Relaxed structures from a DFT study of the gas-phase oxidative addition Rh(C2H4)Cp + CH4 → RhH(C2H4)(CH3)Cp

They can include metastable forms and fragments. Learned potentials proposed many of the starting structures.

A free molecule (8 C, 13 H and 1 Rh atoms, singlet), relaxed in ωB97X-D3(BJ):
22
pbc="F F F"
Rh 0.143 0.24 -0.106
C -1.897 0.832 -0.213
H -2.199 1.437 0.646
H -2.502 -0.063 -0.385
C -1.189 1.412 -1.279
H -1.249 0.985 -2.285
H -0.94 2.475 -1.247
C 0.213 1.513 1.514
H 1.243 1.605 1.892
H -0.422 1.1 2.315
H -0.151 2.524 1.269
C 1.847 -1.077 0.244
H 2.806 -0.705 0.6
C 1.465 -1.26 -1.131
H 2.07 -1.007 -2.001
C 0.158 -1.803 -1.15
H -0.425 -2.04 -2.04
C -0.263 -2.007 0.21
H -1.217 -2.426 0.527
C 0.782 -1.58 1.063
H 0.769 -1.596 2.152
H 0.96 1.44 -0.594

The reactants' complex (8 C, 13 H and 1 Rh atoms, singlet), relaxed in ωB97X-D3(BJ):
22
pbc="F F F"
Rh -0.071 -0.02 -0.012
C -0.648 0.43 -1.955
H -0.124 -0.166 -2.712
H -0.63 1.508 -2.154
C -1.742 -0.142 -1.242
H -2.051 -1.172 -1.46
H -2.562 0.497 -0.895
C 1.074 1.751 0.774
H 1.675 2.412 0.152
C 1.522 0.629 1.488
H 2.545 0.254 1.519
C 0.399 0.058 2.213
H 0.452 -0.807 2.875
C -0.744 0.83 1.945
H -1.743 0.68 2.352
C -0.361 1.819 0.958
H -1.014 2.597 0.559
C 0.82 -2.214 -0.891
H -0.049 -1.91 -0.232
H 1.512 -1.411 -1.176
H 0.376 -2.65 -1.795
H 1.362 -2.972 -0.311
